Relaxed structures from a DFT study of NH3 adsorbed on Ru(0001) precovered with 1.3 PhEt per nm²

They can include metastable forms and reference structures, such as a clean host or a free molecule. Learned potentials proposed many of the starting structures, and made any amorphous part.

A slab (C16H23NRu100), relaxed in rev-vdW-DF2 with the first 50 atoms held:
140
Lattice="13.5531 0 0 -6.7765 11.7373 0 0 0 25" pbc="T T F"
Ru 0 1.565 6
Ru 2.711 1.565 6
Ru 5.421 1.565 6
Ru 8.132 1.565 6
Ru 10.842 1.565 6
Ru -1.355 3.912 6
Ru 1.355 3.912 6
Ru 4.066 3.912 6
Ru 6.777 3.912 6
Ru 9.487 3.912 6
Ru -2.711 6.26 6
Ru 0 6.26 6
Ru 2.711 6.26 6
Ru 5.421 6.26 6
Ru 8.132 6.26 6
Ru -4.066 8.607 6
Ru -1.355 8.607 6
Ru 1.355 8.607 6
Ru 4.066 8.607 6
Ru 6.776 8.607 6
Ru -5.421 10.955 6
Ru -2.711 10.955 6
Ru 0 10.955 6
Ru 2.711 10.955 6
Ru 5.421 10.955 6
Ru 1.355 0.782 8.138
Ru 4.066 0.782 8.138
Ru 6.777 0.782 8.138
Ru 9.487 0.782 8.138
Ru 12.198 0.782 8.138
Ru 0 3.13 8.138
Ru 2.711 3.13 8.138
Ru 5.421 3.13 8.138
Ru 8.132 3.13 8.138
Ru 10.843 3.13 8.138
Ru -1.355 5.477 8.138
Ru 1.355 5.477 8.138
Ru 4.066 5.477 8.138
Ru 6.777 5.477 8.138
Ru 9.487 5.477 8.138
Ru -2.711 7.825 8.138
Ru 0 7.825 8.138
Ru 2.711 7.825 8.138
Ru 5.421 7.825 8.138
Ru 8.132 7.825 8.138
Ru -4.066 10.172 8.138
Ru -1.355 10.172 8.138
Ru 1.355 10.172 8.138
Ru 4.066 10.172 8.138
Ru 6.777 10.172 8.138
Ru 5.421 1.564 10.245
Ru 6.777 8.607 10.245
Ru -0.006 1.566 10.256
Ru 2.706 1.57 10.273
Ru 8.127 1.57 10.276
Ru 10.84 1.566 10.285
Ru -1.354 3.915 10.276
Ru 1.351 3.915 10.284
Ru 4.06 3.913 10.274
Ru 6.784 3.908 10.288
Ru 9.49 3.912 10.294
Ru -2.712 6.258 10.26
Ru -0.003 6.26 10.272
Ru 2.711 6.265 10.263
Ru 5.423 6.262 10.264
Ru 8.131 6.269 10.282
Ru -4.072 8.611 10.281
Ru -1.349 8.611 10.285
Ru 1.356 8.601 10.277
Ru 4.065 8.611 10.267
Ru -5.419 10.952 10.264
Ru -2.705 10.956 10.289
Ru -0.006 10.958 10.282
Ru 2.707 10.959 10.28
Ru 5.419 10.954 10.271
Ru 1.318 0.806 12.321
Ru 9.521 0.752 12.33
Ru 12.212 0.791 12.324
Ru 0.024 3.121 12.329
Ru 2.662 3.154 12.347
Ru -1.337 5.495 12.327
Ru 1.363 5.481 12.341
Ru 4.022 5.486 12.317
Ru 6.791 5.48 12.341
Ru 9.506 5.464 12.329
Ru -2.67 7.812 12.333
Ru 0.009 7.818 12.339
Ru 2.68 7.806 12.329
Ru -1.352 10.126 12.348
Ru 1.389 10.141 12.332
Ru -4.053 10.173 12.335
Ru 4.029 10.195 12.34
Ru 6.818 0.747 12.443
Ru 4.034 0.772 12.365
Ru 10.858 3.127 12.401
Ru 5.419 3.167 12.357
Ru 8.152 3.161 12.354
Ru 5.383 7.808 12.367
Ru 8.188 7.803 12.444
Ru 6.778 10.2 12.361
C 6.695 2.301 14.408
C 6.824 7.074 14.405
C 5.567 0.12 14.467
C 4.269 0.772 14.505
C 4.215 2.208 14.462
C 5.423 2.994 14.493
C 5.56 7.784 14.504
C 5.58 9.219 14.474
C 8.067 9.191 14.469
C 6.825 9.945 14.5
C 6.802 0.863 14.591
N 10.969 3.146 14.611
C 8.096 7.752 14.595
H 7.585 2.889 14.694
H 6.809 6.007 14.692
H -2.597 8.029 14.681
H 1.269 10.013 14.718
H 3.276 2.699 14.753
H -4.577 9.738 14.759
H 4.665 9.754 14.762
H -1.189 10.795 14.751
H 3.427 0.226 14.939
H 8.913 0.682 14.912
H -1.727 3.636 14.892
H 5.388 3.992 14.935
H 9.339 6.046 14.938
H 4.691 7.267 14.919
H 6.839 10.949 14.933
H 11.005 2.186 14.968
H 10.161 3.631 15.014
C 7.976 0.356 15.414
C 9.147 7.029 15.421
C -3.088 7.755 15.64
C 1.258 10.595 15.664
H -2.375 7.115 16.181
H -3.22 8.683 16.218
H 2.177 10.33 16.207
H 0.4 10.239 16.254
H 7.947 0.88 16.391
H 8.695 6.805 16.408

A slab (C16H23NRu100), relaxed in rev-vdW-DF2 with the first 50 atoms held:
140
Lattice="13.5531 0 0 -6.7765 11.7373 0 0 0 25" pbc="T T F"
Ru 0 1.565 6
Ru 2.711 1.565 6
Ru 5.421 1.565 6
Ru 8.132 1.565 6
Ru 10.842 1.565 6
Ru -1.355 3.912 6
Ru 1.355 3.912 6
Ru 4.066 3.912 6
Ru 6.777 3.912 6
Ru 9.487 3.912 6
Ru -2.711 6.26 6
Ru 0 6.26 6
Ru 2.711 6.26 6
Ru 5.421 6.26 6
Ru 8.132 6.26 6
Ru -4.066 8.607 6
Ru -1.355 8.607 6
Ru 1.355 8.607 6
Ru 4.066 8.607 6
Ru 6.776 8.607 6
Ru -5.421 10.955 6
Ru -2.711 10.955 6
Ru 0 10.955 6
Ru 2.711 10.955 6
Ru 5.421 10.955 6
Ru 1.355 0.782 8.138
Ru 4.066 0.782 8.138
Ru 6.777 0.782 8.138
Ru 9.487 0.782 8.138
Ru 12.198 0.782 8.138
Ru 0 3.13 8.138
Ru 2.711 3.13 8.138
Ru 5.421 3.13 8.138
Ru 8.132 3.13 8.138
Ru 10.843 3.13 8.138
Ru -1.355 5.477 8.138
Ru 1.355 5.477 8.138
Ru 4.066 5.477 8.138
Ru 6.777 5.477 8.138
Ru 9.487 5.477 8.138
Ru -2.711 7.825 8.138
Ru 0 7.825 8.138
Ru 2.711 7.825 8.138
Ru 5.421 7.825 8.138
Ru 8.132 7.825 8.138
Ru -4.066 10.172 8.138
Ru -1.355 10.172 8.138
Ru 1.355 10.172 8.138
Ru 4.066 10.172 8.138
Ru 6.777 10.172 8.138
Ru 6.775 3.913 10.246
Ru 5.423 10.957 10.242
Ru 0.001 1.557 10.276
Ru 2.709 1.564 10.275
Ru 5.425 1.567 10.279
Ru 8.127 1.567 10.289
Ru 10.845 1.563 10.265
Ru -1.356 3.911 10.27
Ru 1.353 3.91 10.284
Ru 4.069 3.912 10.279
Ru 9.49 3.918 10.277
Ru -2.705 6.262 10.275
Ru 0 6.261 10.275
Ru 2.707 6.261 10.278
Ru 5.422 6.254 10.29
Ru 8.139 6.258 10.276
Ru -4.069 8.607 10.268
Ru -1.353 8.608 10.275
Ru 1.356 8.609 10.267
Ru 4.071 8.605 10.275
Ru 6.776 8.605 10.26
Ru -5.426 10.959 10.275
Ru -2.711 10.955 10.283
Ru 0 10.953 10.277
Ru 2.713 10.958 10.279
Ru 4.036 0.745 12.332
Ru 9.477 0.777 12.339
Ru 2.667 3.126 12.333
Ru 0.005 3.169 12.331
Ru 10.868 3.16 12.323
Ru -1.364 5.452 12.328
Ru 1.37 5.456 12.333
Ru -2.743 7.833 12.329
Ru 2.712 7.803 12.321
Ru 5.412 7.814 12.335
Ru 8.172 7.835 12.323
Ru -4.031 10.153 12.33
Ru -1.368 10.192 12.333
Ru 1.337 10.184 12.322
Ru 6.782 0.723 12.358
Ru 1.395 0.803 12.355
Ru 12.2 0.831 12.413
Ru 5.378 3.102 12.407
Ru 8.162 3.118 12.367
Ru 4.015 5.508 12.358
Ru 6.784 5.51 12.367
Ru 9.544 5.507 12.351
Ru 0.002 7.823 12.391
Ru 4.043 10.155 12.367
Ru 6.809 10.152 12.371
C 10.986 0.016 14.438
C 13.45 0.025 14.428
C 6.677 2.444 14.433
C 5.455 4.582 14.43
C 5.412 3.139 14.548
C 7.945 3.143 14.508
C 7.937 4.583 14.477
C 6.701 5.319 14.509
C 5.451 9.605 14.48
C 4.195 10.307 14.511
C 6.702 10.316 14.513
C 12.216 0.776 14.551
N -0.052 7.79 14.59
H 10.057 0.531 14.73
H 0.824 0.555 14.706
H 6.68 1.378 14.717
H 4.537 5.125 14.712
H 8.856 5.109 14.77
H 5.449 8.547 14.776
H 6.696 6.321 14.946
H -0.906 7.318 14.907
H 0.765 7.285 14.947
H -0.047 8.751 14.948
H 3.319 9.811 14.936
H 7.585 9.831 14.936
H 4.198 1.424 14.991
H 8.801 2.632 14.955
H -0.45 2.678 15.005
H 11.34 2.687 14.995
H 3.316 2.957 14.976
C 12.217 2.084 15.307
C 4.269 2.488 15.292
C 12.21 1.878 16.827
C 4.43 2.597 16.814
H 11.32 1.314 17.146
H 5.358 2.107 17.148
H 4.471 3.65 17.133
H -0.454 1.316 17.151
H 3.586 2.116 17.331
H -1.345 2.844 17.353

A slab (C16H23NRu100), relaxed in rev-vdW-DF2 with the first 50 atoms held:
140
Lattice="13.5531 0 0 -6.7765 11.7373 0 0 0 25" pbc="T T F"
Ru 0 1.565 6
Ru 2.711 1.565 6
Ru 5.421 1.565 6
Ru 8.132 1.565 6
Ru 10.842 1.565 6
Ru -1.355 3.912 6
Ru 1.355 3.912 6
Ru 4.066 3.912 6
Ru 6.777 3.912 6
Ru 9.487 3.912 6
Ru -2.711 6.26 6
Ru 0 6.26 6
Ru 2.711 6.26 6
Ru 5.421 6.26 6
Ru 8.132 6.26 6
Ru -4.066 8.607 6
Ru -1.355 8.607 6
Ru 1.355 8.607 6
Ru 4.066 8.607 6
Ru 6.776 8.607 6
Ru -5.421 10.955 6
Ru -2.711 10.955 6
Ru 0 10.955 6
Ru 2.711 10.955 6
Ru 5.421 10.955 6
Ru 1.355 0.782 8.138
Ru 4.066 0.782 8.138
Ru 6.777 0.782 8.138
Ru 9.487 0.782 8.138
Ru 12.198 0.782 8.138
Ru 0 3.13 8.138
Ru 2.711 3.13 8.138
Ru 5.421 3.13 8.138
Ru 8.132 3.13 8.138
Ru 10.843 3.13 8.138
Ru -1.355 5.477 8.138
Ru 1.355 5.477 8.138
Ru 4.066 5.477 8.138
Ru 6.777 5.477 8.138
Ru 9.487 5.477 8.138
Ru -2.711 7.825 8.138
Ru 0 7.825 8.138
Ru 2.711 7.825 8.138
Ru 5.421 7.825 8.138
Ru 8.132 7.825 8.138
Ru -4.066 10.172 8.138
Ru -1.355 10.172 8.138
Ru 1.355 10.172 8.138
Ru 4.066 10.172 8.138
Ru 6.777 10.172 8.138
Ru 10.844 1.567 10.243
Ru 5.418 6.259 10.246
Ru -0.002 1.567 10.272
Ru 2.709 1.559 10.277
Ru 5.421 1.566 10.284
Ru 8.134 1.571 10.278
Ru -1.356 3.906 10.278
Ru 1.355 3.913 10.281
Ru 4.071 3.914 10.283
Ru 6.77 3.914 10.29
Ru 9.486 3.911 10.265
Ru -2.708 6.259 10.258
Ru 0.001 6.26 10.286
Ru 2.714 6.261 10.276
Ru 8.135 6.265 10.274
Ru -4.061 8.609 10.283
Ru -1.356 8.61 10.276
Ru 1.353 8.606 10.29
Ru 4.062 8.602 10.292
Ru 6.784 8.605 10.276
Ru -5.424 10.959 10.265
Ru -2.707 10.955 10.275
Ru -0.002 10.952 10.256
Ru 2.713 10.955 10.273
Ru 5.422 10.952 10.26
Ru 1.392 0.76 12.33
Ru 4.068 0.775 12.341
Ru 6.746 0.77 12.332
Ru 2.677 3.1 12.332
Ru 8.117 3.129 12.341
Ru 1.325 5.449 12.329
Ru -1.363 5.497 12.324
Ru 9.519 5.507 12.322
Ru -2.732 7.822 12.327
Ru 8.184 7.85 12.348
Ru -4.073 10.178 12.34
Ru -1.363 10.195 12.331
Ru 1.343 10.17 12.321
Ru 4.056 10.169 12.333
Ru 6.817 10.184 12.32
Ru 9.459 0.764 12.368
Ru 12.234 0.762 12.37
Ru 5.43 3.075 12.35
Ru 0.034 3.15 12.35
Ru 10.842 3.177 12.408
Ru 4.028 5.438 12.441
Ru 6.806 5.47 12.366
Ru -0.008 7.829 12.398
Ru 2.691 7.86 12.355
Ru 5.428 7.861 12.363
C 9.611 2.336 14.434
C 12.077 2.325 14.432
C 4.129 7.011 14.405
C 10.835 0.179 14.474
C 9.585 0.891 14.515
C 12.094 0.881 14.512
C 10.848 3.088 14.545
C 5.259 4.831 14.47
C 6.557 5.483 14.506
C 6.607 6.92 14.473
C 5.4 7.702 14.501
C 4.025 5.572 14.589
N -0.093 7.893 14.61
H -0.546 2.848 14.714
H 8.685 2.859 14.728
H 2.79 2.978 14.712
H 3.237 7.598 14.686
H 5.241 3.768 14.754
H 7.546 7.412 14.765
H 4.05 10.857 14.766
H 8.701 0.401 14.93
H 12.971 0.386 14.936
H 7.394 4.939 14.95
H 1.91 5.378 14.88
H -1.037 8.178 14.894
H 5.431 8.706 14.933
H -1.805 4.971 15.017
H 9.986 4.999 15.016
H 0.115 6.974 15.014
H 0.578 8.583 14.963
C 10.857 4.385 15.319
C 2.843 5.062 15.399
C 2.787 3.565 15.655
H 1.862 3.298 16.189
H 3.64 3.215 16.257
H 2.853 5.592 16.373
C 10.853 4.162 16.837
H -1.816 3.587 17.154
H 9.959 3.602 17.152
H -2.695 5.122 17.376

A slab (C16H23NRu100), relaxed in rev-vdW-DF2 with the first 50 atoms held:
140
Lattice="13.5531 0 0 -6.7765 11.7373 0 0 0 25" pbc="T T F"
Ru 0 1.565 6
Ru 2.711 1.565 6
Ru 5.421 1.565 6
Ru 8.132 1.565 6
Ru 10.842 1.565 6
Ru -1.355 3.912 6
Ru 1.355 3.912 6
Ru 4.066 3.912 6
Ru 6.777 3.912 6
Ru 9.487 3.912 6
Ru -2.711 6.26 6
Ru 0 6.26 6
Ru 2.711 6.26 6
Ru 5.421 6.26 6
Ru 8.132 6.26 6
Ru -4.066 8.607 6
Ru -1.355 8.607 6
Ru 1.355 8.607 6
Ru 4.066 8.607 6
Ru 6.776 8.607 6
Ru -5.421 10.955 6
Ru -2.711 10.955 6
Ru 0 10.955 6
Ru 2.711 10.955 6
Ru 5.421 10.955 6
Ru 1.355 0.782 8.138
Ru 4.066 0.782 8.138
Ru 6.777 0.782 8.138
Ru 9.487 0.782 8.138
Ru 12.198 0.782 8.138
Ru 0 3.13 8.138
Ru 2.711 3.13 8.138
Ru 5.421 3.13 8.138
Ru 8.132 3.13 8.138
Ru 10.843 3.13 8.138
Ru -1.355 5.477 8.138
Ru 1.355 5.477 8.138
Ru 4.066 5.477 8.138
Ru 6.777 5.477 8.138
Ru 9.487 5.477 8.138
Ru -2.711 7.825 8.138
Ru 0 7.825 8.138
Ru 2.711 7.825 8.138
Ru 5.421 7.825 8.138
Ru 8.132 7.825 8.138
Ru -4.066 10.172 8.138
Ru -1.355 10.172 8.138
Ru 1.355 10.172 8.138
Ru 4.066 10.172 8.138
Ru 6.777 10.172 8.138
Ru -0.007 1.565 10.267
Ru 2.712 1.564 10.282
Ru 5.421 1.561 10.262
Ru 8.133 1.568 10.266
Ru 10.845 1.567 10.276
Ru -1.358 3.911 10.269
Ru 1.356 3.918 10.283
Ru 4.069 3.91 10.278
Ru 6.774 3.911 10.281
Ru 9.491 3.91 10.278
Ru -2.713 6.258 10.267
Ru 0.004 6.26 10.284
Ru 2.712 6.265 10.26
Ru 5.417 6.266 10.259
Ru 8.128 6.26 10.276
Ru -4.064 8.61 10.278
Ru -1.356 8.608 10.283
Ru 1.357 8.61 10.279
Ru 4.073 8.6 10.267
Ru 6.77 8.603 10.276
Ru -5.42 10.954 10.279
Ru -2.713 10.958 10.259
Ru -0.003 10.956 10.265
Ru 2.708 10.954 10.278
Ru 5.419 10.953 10.274
Ru 1.311 0.803 12.331
Ru 9.51 0.772 12.318
Ru 12.206 0.757 12.33
Ru 0.024 3.131 12.325
Ru 2.675 3.12 12.318
Ru 5.438 3.122 12.317
Ru 8.133 3.155 12.321
Ru -1.343 5.498 12.326
Ru 1.33 5.463 12.33
Ru 6.804 5.462 12.321
Ru 9.469 5.5 12.33
Ru -2.715 7.78 12.337
Ru -0.024 7.799 12.322
Ru 8.17 7.827 12.328
Ru -4.088 10.152 12.321
Ru 1.367 10.186 12.316
Ru 4.058 10.208 12.32
Ru 6.798 10.193 12.324
Ru 4.011 0.798 12.449
Ru 6.831 0.807 12.437
Ru 10.85 3.132 12.392
Ru 4.062 5.421 12.426
Ru 2.673 7.847 12.444
Ru -1.358 10.127 12.429
Ru 5.467 7.856 12.452
C 6.872 0.004 14.525
C 4.706 1.269 14.52
C 6.17 1.252 14.522
C 4.771 5.723 14.515
C 3.342 5.764 14.521
C 5.539 6.967 14.516
C 2.651 7.052 14.53
C 3.411 8.264 14.533
C -2.085 10.511 14.515
C -0.653 10.485 14.517
C 3.954 0.045 14.559
N 10.896 3.164 14.593
C 4.88 8.243 14.572
H 6.68 2.132 14.921
H 4.222 2.163 14.928
H -1.766 3.553 14.917
H 10.128 3.746 14.946
H 5.27 4.831 14.904
H 2.795 4.899 14.907
H 6.562 6.915 14.901
H 1.633 7.07 14.929
H 2.932 9.166 14.929
H -2.609 9.632 14.904
H -0.154 9.598 14.917
H 1.112 11.719 14.925
H 2.05 0.933 15.042
H 10.796 2.21 14.954
H 6.63 9.407 15.037
H 5.131 10.342 14.994
H -4.751 10.905 14.962
C 2.631 0.029 15.303
C 5.561 9.376 15.317
C 5.423 9.223 16.838
C -3.944 11.688 16.822
H 4.364 9.208 17.142
H -3.387 10.781 17.103
H 3.398 0.821 17.191
H 5.885 8.286 17.184
H -4.913 11.664 17.342
H 5.914 10.058 17.36
